Relaxed structures from a DFT study of Mo(CO)5 adsorbed on Si-terminated hexagonal MoSi2(10-11)

They can include metastable forms and reference structures, such as a clean host or a free molecule. Learned potentials proposed many of the starting structures, and made any amorphous part.

A slab (C5Mo31O5Si70), relaxed in rev-vdW-DF2 with the first 45 atoms held:
111
Lattice="13.8718 0 0 -5.2924 12.8226 0 0 0 25" pbc="T T F"
Si 7.802 1.327 6.018
Si 2.546 1.763 6
Si 3.97 3.891 6.018
Si -1.287 4.328 6
Si 0.137 6.456 6.018
Si 8.752 6.892 6
Si -3.696 9.02 6.018
Si 4.919 9.457 6
Si 6.343 11.585 6.018
Si 1.086 12.021 6
Si 11.927 1.24 6.596
Si 8.094 3.804 6.596
Si 4.261 6.369 6.596
Si 0.429 8.933 6.596
Si -3.404 11.498 6.596
Si 5.538 2.025 7.139
Mo 0.258 2.458 7.148
Si 1.705 4.59 7.139
Mo 10.297 5.023 7.148
Si -2.128 7.154 7.139
Mo 6.464 7.587 7.148
Si 7.911 9.719 7.139
Mo 2.631 10.152 7.148
Si 4.079 12.283 7.139
Mo -1.202 12.716 7.148
Mo 9.633 1.958 7.717
Mo 5.8 4.523 7.717
Mo 1.968 7.087 7.717
Mo -1.865 9.652 7.717
Mo 8.174 12.216 7.717
Mo 7.054 0.176 8.287
Si 1.803 0.589 8.296
Mo 3.221 2.74 8.287
Si 11.842 3.153 8.296
Mo -0.612 5.305 8.287
Si 8.009 5.718 8.296
Mo 9.427 7.869 8.287
Si 4.176 8.282 8.296
Mo 5.594 10.434 8.287
Si 0.343 10.847 8.296
Si 11.172 0.112 8.839
Si 7.34 2.676 8.839
Si 3.507 5.241 8.839
Si -0.326 7.805 8.839
Si -4.159 10.37 8.839
Si 13.306 1.326 9.349
Si 4.7 0.871 9.419
Si 0.868 3.438 9.421
Si 9.497 3.872 9.406
Si 10.899 6.011 9.431
Si 5.632 6.448 9.375
Si 7.023 8.563 9.415
Si 1.816 9.033 9.355
Si 3.225 11.143 9.426
Si -2.015 11.586 9.368
Si 7.339 11.019 10.016
Si 8.817 0.787 10.079
Si 4.982 3.332 10.065
Si 1.117 5.886 10.132
Si -2.695 8.502 10.067
Mo 11.04 1.972 10.537
Mo 7.195 4.529 10.487
Mo 3.324 7.087 10.475
Mo -0.492 9.666 10.483
Mo -4.315 12.2 10.486
Si 2.445 1.547 10.584
Si 8.562 6.695 10.577
Si 4.759 9.229 10.594
Si 0.95 11.808 10.57
Si -1.399 4.08 10.69
Mo 8.87 9.207 11.098
Mo 5.066 11.72 11.134
Mo 6.563 1.489 11.165
Mo 2.726 4.076 11.23
Mo -1.161 6.637 11.166
Mo 0.115 2.109 11.581
Mo 6.238 7.348 11.622
Mo 2.445 9.91 11.603
Mo -1.353 12.487 11.596
Mo 10.104 4.886 11.715
Si 4.983 5.208 11.787
Si 1.042 7.89 11.781
Si 7.326 12.757 11.781
Si 8.806 2.687 11.878
Si -2.808 10.441 11.856
Si 10.258 7.424 12.165
Si 6.577 9.83 12.206
Si 2.726 12.362 12.227
Si 4.254 2.133 12.25
Si 0.51 4.369 12.42
Si 1.724 0.321 12.832
Si 10.167 0.824 12.845
Si 7.782 5.509 12.843
Si 4.007 8.072 12.848
Si 0.256 10.699 12.843
Si 6.486 3.476 12.851
Si 2.737 6.056 12.894
Si -1.332 8.896 12.882
Si 8.81 11.195 12.893
Si 12.098 2.049 13.057
C -0.178 5.959 13.071
O 1.05 6.835 13.266
C 11.196 4.482 13.382
O 11.687 3.481 14.017
Mo -2.151 6.587 14.01
C 10.204 7.632 14.827
C -0.811 7.442 15.255
O 9.4 8.275 15.355
C 11.321 5.502 15.658
O -0.04 7.861 16.001
O 11.045 4.937 16.623

A slab (C5Mo31O5Si70), relaxed in rev-vdW-DF2 with the first 45 atoms held:
111
Lattice="13.8718 0 0 -5.2924 12.8226 0 0 0 25" pbc="T T F"
Si 7.802 1.327 6.018
Si 2.546 1.763 6
Si 3.97 3.891 6.018
Si -1.287 4.328 6
Si 0.137 6.456 6.018
Si 8.752 6.892 6
Si -3.696 9.02 6.018
Si 4.919 9.457 6
Si 6.343 11.585 6.018
Si 1.086 12.021 6
Si 11.927 1.24 6.596
Si 8.094 3.804 6.596
Si 4.261 6.369 6.596
Si 0.429 8.933 6.596
Si -3.404 11.498 6.596
Si 5.538 2.025 7.139
Mo 0.258 2.458 7.148
Si 1.705 4.59 7.139
Mo 10.297 5.023 7.148
Si -2.128 7.154 7.139
Mo 6.464 7.587 7.148
Si 7.911 9.719 7.139
Mo 2.631 10.152 7.148
Si 4.079 12.283 7.139
Mo -1.202 12.716 7.148
Mo 9.633 1.958 7.717
Mo 5.8 4.523 7.717
Mo 1.968 7.087 7.717
Mo -1.865 9.652 7.717
Mo 8.174 12.216 7.717
Mo 7.054 0.176 8.287
Si 1.803 0.589 8.296
Mo 3.221 2.74 8.287
Si 11.842 3.153 8.296
Mo -0.612 5.305 8.287
Si 8.009 5.718 8.296
Mo 9.427 7.869 8.287
Si 4.176 8.282 8.296
Mo 5.594 10.434 8.287
Si 0.343 10.847 8.296
Si 11.172 0.112 8.839
Si 7.34 2.676 8.839
Si 3.507 5.241 8.839
Si -0.326 7.805 8.839
Si -4.159 10.37 8.839
Si 4.684 0.875 9.43
Si 13.306 1.327 9.371
Si 0.849 3.441 9.424
Si 9.473 3.885 9.391
Si 10.889 6.002 9.441
Si 5.64 6.45 9.373
Si 7.056 8.566 9.425
Si 1.807 9.022 9.373
Si 3.225 11.133 9.43
Si -2.025 11.584 9.373
Si 8.793 0.776 10.087
Si 4.961 3.343 10.087
Si 1.133 5.911 10.081
Si -2.7 8.477 10.079
Si 7.335 11.034 10.084
Mo 11.01 1.96 10.475
Mo 7.176 4.516 10.478
Mo 3.344 7.086 10.477
Mo -0.488 9.652 10.476
Mo -4.323 12.219 10.473
Si 2.404 1.544 10.591
Si -1.437 4.118 10.603
Si 8.624 6.682 10.618
Si 4.773 9.245 10.592
Si 0.941 11.808 10.591
Mo 6.525 1.485 11.18
Mo 2.691 4.042 11.169
Mo -1.125 6.617 11.165
Mo 8.896 9.185 11.159
Mo 5.071 11.743 11.178
Mo 0.075 2.212 11.607
Mo 6.276 7.339 11.6
Mo 2.442 9.905 11.612
Mo -1.39 12.467 11.611
Mo 10.12 4.771 11.664
Si 12.562 0.133 11.826
Si 8.725 2.68 11.84
Si 4.891 5.254 11.844
Si 1.072 7.824 11.838
Si -2.775 10.387 11.844
Si 4.192 2.112 12.236
Si 0.382 4.688 12.213
Si 6.577 9.807 12.234
Si 2.735 12.373 12.241
Si 10.423 7.249 12.315
Si 1.66 0.381 12.835
Si 10.236 0.984 12.826
Si 11.734 2.875 12.814
Si 6.388 3.566 12.845
Si 7.795 5.543 12.813
Si 2.589 6.112 12.837
Si 4.037 8.078 12.832
Si -1.234 8.688 12.814
Si 0.204 10.645 12.832
Si 8.788 11.25 12.822
C -2.148 5.655 14.794
Mo 9.687 6.015 14.792
C 9.926 8.043 14.931
O -1.03 5.5 15.021
C 9.299 4.008 15.14
O 9.98 9.159 15.221
C 7.751 6.478 15.296
O 9.055 2.95 15.518
O 6.737 6.787 15.748
C 9.997 6.064 16.764
O 10.18 6.085 17.901

A slab (C5Mo31O5Si70), relaxed in rev-vdW-DF2 with the first 45 atoms held:
111
Lattice="13.8718 0 0 -5.2924 12.8226 0 0 0 25" pbc="T T F"
Si 7.802 1.327 6.018
Si 2.546 1.763 6
Si 3.97 3.891 6.018
Si -1.287 4.328 6
Si 0.137 6.456 6.018
Si 8.752 6.892 6
Si -3.696 9.02 6.018
Si 4.919 9.457 6
Si 6.343 11.585 6.018
Si 1.086 12.021 6
Si 11.927 1.24 6.596
Si 8.094 3.804 6.596
Si 4.261 6.369 6.596
Si 0.429 8.933 6.596
Si -3.404 11.498 6.596
Si 5.538 2.025 7.139
Mo 0.258 2.458 7.148
Si 1.705 4.59 7.139
Mo 10.297 5.023 7.148
Si -2.128 7.154 7.139
Mo 6.464 7.587 7.148
Si 7.911 9.719 7.139
Mo 2.631 10.152 7.148
Si 4.079 12.283 7.139
Mo -1.202 12.716 7.148
Mo 9.633 1.958 7.717
Mo 5.8 4.523 7.717
Mo 1.968 7.087 7.717
Mo -1.865 9.652 7.717
Mo 8.174 12.216 7.717
Mo 7.054 0.176 8.287
Si 1.803 0.589 8.296
Mo 3.221 2.74 8.287
Si 11.842 3.153 8.296
Mo -0.612 5.305 8.287
Si 8.009 5.718 8.296
Mo 9.427 7.869 8.287
Si 4.176 8.282 8.296
Mo 5.594 10.434 8.287
Si 0.343 10.847 8.296
Si 11.172 0.112 8.839
Si 7.34 2.676 8.839
Si 3.507 5.241 8.839
Si -0.326 7.805 8.839
Si -4.159 10.37 8.839
Si 9.474 3.878 9.348
Si 4.687 0.879 9.427
Si 13.309 1.323 9.355
Si 0.883 3.435 9.406
Si 10.889 6.011 9.428
Si 5.636 6.451 9.384
Si 7.048 8.566 9.424
Si 1.807 9.018 9.375
Si 3.236 11.133 9.437
Si -2.023 11.581 9.373
Si 8.801 0.782 10.085
Si 4.961 3.355 10.096
Si 1.113 5.905 10.123
Si -2.697 8.474 10.071
Si 7.328 11.038 10.08
Mo 11.014 1.996 10.486
Si -1.391 4.085 10.51
Mo 7.191 4.514 10.511
Mo 3.327 7.075 10.486
Mo -0.489 9.637 10.48
Mo -4.321 12.204 10.482
Si 2.419 1.539 10.583
Si 8.623 6.667 10.62
Si 4.769 9.254 10.604
Si 0.94 11.8 10.579
Mo 8.883 9.179 11.146
Mo 6.516 1.478 11.179
Mo 2.705 4.051 11.202
Mo -1.18 6.588 11.198
Mo 5.08 11.782 11.21
Mo 0.096 2.182 11.574
Mo 10.189 4.806 11.635
Mo 6.265 7.342 11.616
Mo 2.449 9.901 11.611
Mo -1.388 12.461 11.608
Si 12.614 0.086 11.831
Si 8.706 2.689 11.814
Si 4.875 5.281 11.885
Si 1.052 7.818 11.866
Si -2.787 10.382 11.858
Si 4.187 2.104 12.246
Si 6.578 9.816 12.244
Si 2.701 12.366 12.241
Si 0.364 4.565 12.281
Si 10.362 7.324 12.324
Si 1.666 0.359 12.837
Si 10.223 1.08 12.84
Si 6.383 3.547 12.842
Si 4.032 8.069 12.836
Si -1.261 8.724 12.828
Si 0.219 10.655 12.816
Si 11.948 2.73 12.916
Si 7.797 5.554 12.868
Si 2.516 6.15 12.864
Si 8.804 11.204 12.854
C 11.632 4.625 13.235
O -0.987 5.363 13.168
Mo 9.946 5.658 14.428
C 10.065 7.657 14.696
O 10.04 8.732 15.149
C 9.503 3.768 15.161
O 9.193 2.83 15.746
C 11.469 5.625 15.746
C 8.4 6.066 15.669
O 7.523 6.28 16.386
O -1.504 5.607 16.465

A slab (C5Mo31O5Si70), relaxed in rev-vdW-DF2 with the first 45 atoms held:
111
Lattice="13.8718 0 0 -5.2924 12.8226 0 0 0 25" pbc="T T F"
Si 7.802 1.327 6.018
Si 2.546 1.763 6
Si 3.97 3.891 6.018
Si -1.287 4.328 6
Si 0.137 6.456 6.018
Si 8.752 6.892 6
Si -3.696 9.02 6.018
Si 4.919 9.457 6
Si 6.343 11.585 6.018
Si 1.086 12.021 6
Si 11.927 1.24 6.596
Si 8.094 3.804 6.596
Si 4.261 6.369 6.596
Si 0.429 8.933 6.596
Si -3.404 11.498 6.596
Si 5.538 2.025 7.139
Mo 0.258 2.458 7.148
Si 1.705 4.59 7.139
Mo 10.297 5.023 7.148
Si -2.128 7.154 7.139
Mo 6.464 7.587 7.148
Si 7.911 9.719 7.139
Mo 2.631 10.152 7.148
Si 4.079 12.283 7.139
Mo -1.202 12.716 7.148
Mo 9.633 1.958 7.717
Mo 5.8 4.523 7.717
Mo 1.968 7.087 7.717
Mo -1.865 9.652 7.717
Mo 8.174 12.216 7.717
Mo 7.054 0.176 8.287
Si 1.803 0.589 8.296
Mo 3.221 2.74 8.287
Si 11.842 3.153 8.296
Mo -0.612 5.305 8.287
Si 8.009 5.718 8.296
Mo 9.427 7.869 8.287
Si 4.176 8.282 8.296
Mo 5.594 10.434 8.287
Si 0.343 10.847 8.296
Si 11.172 0.112 8.839
Si 7.34 2.676 8.839
Si 3.507 5.241 8.839
Si -0.326 7.805 8.839
Si -4.159 10.37 8.839
Si 4.68 0.872 9.426
Si 13.307 1.325 9.375
Si 0.851 3.44 9.429
Si 9.473 3.889 9.375
Si 10.89 6.001 9.428
Si 5.641 6.454 9.373
Si 7.056 8.57 9.428
Si 1.806 9.02 9.374
Si 3.223 11.133 9.43
Si -2.027 11.581 9.378
Si 8.801 0.777 10.081
Si 4.965 3.339 10.074
Si 1.127 5.906 10.09
Si -2.705 8.468 10.093
Si 7.334 11.036 10.09
Mo 11.013 1.955 10.476
Mo 7.186 4.522 10.508
Mo 3.34 7.089 10.474
Mo -0.491 9.65 10.479
Mo -4.325 12.215 10.478
Si 2.402 1.547 10.595
Si -1.43 4.112 10.597
Si 8.613 6.682 10.58
Si 4.773 9.243 10.592
Si 0.94 11.802 10.592
Mo 6.532 1.472 11.164
Mo 2.701 4.048 11.173
Mo -1.138 6.608 11.179
Mo 8.904 9.178 11.176
Mo 5.068 11.739 11.182
Mo 0.074 2.213 11.613
Mo 10.109 4.778 11.609
Mo 6.281 7.338 11.605
Mo 2.442 9.903 11.613
Mo -1.39 12.47 11.613
Si 12.56 0.137 11.836
Si 8.752 2.675 11.835
Si 4.89 5.267 11.824
Si 1.059 7.825 11.837
Si -2.772 10.393 11.835
Si 4.217 2.114 12.234
Si 0.377 4.68 12.241
Si 10.395 7.237 12.247
Si 6.571 9.802 12.238
Si 2.739 12.375 12.228
Si 1.663 0.383 12.832
Si 10.261 0.995 12.84
Si 11.706 2.947 12.826
Si 6.378 3.492 12.812
Si 2.588 6.123 12.832
Si 4.043 8.077 12.832
Si -1.25 8.681 12.835
Si 0.201 10.641 12.836
Si 8.788 11.253 12.834
Si 7.862 5.535 12.85
C 7.34 2.206 15.274
Mo 7.054 4.24 15.285
O 7.485 1.065 15.357
C 5.016 3.999 15.38
C 9.09 4.521 15.441
O 3.879 3.874 15.518
C 6.738 6.266 15.507
O 10.21 4.688 15.645
O 6.55 7.383 15.713
C 7.044 4.103 17.291
O 7.029 4.001 18.439
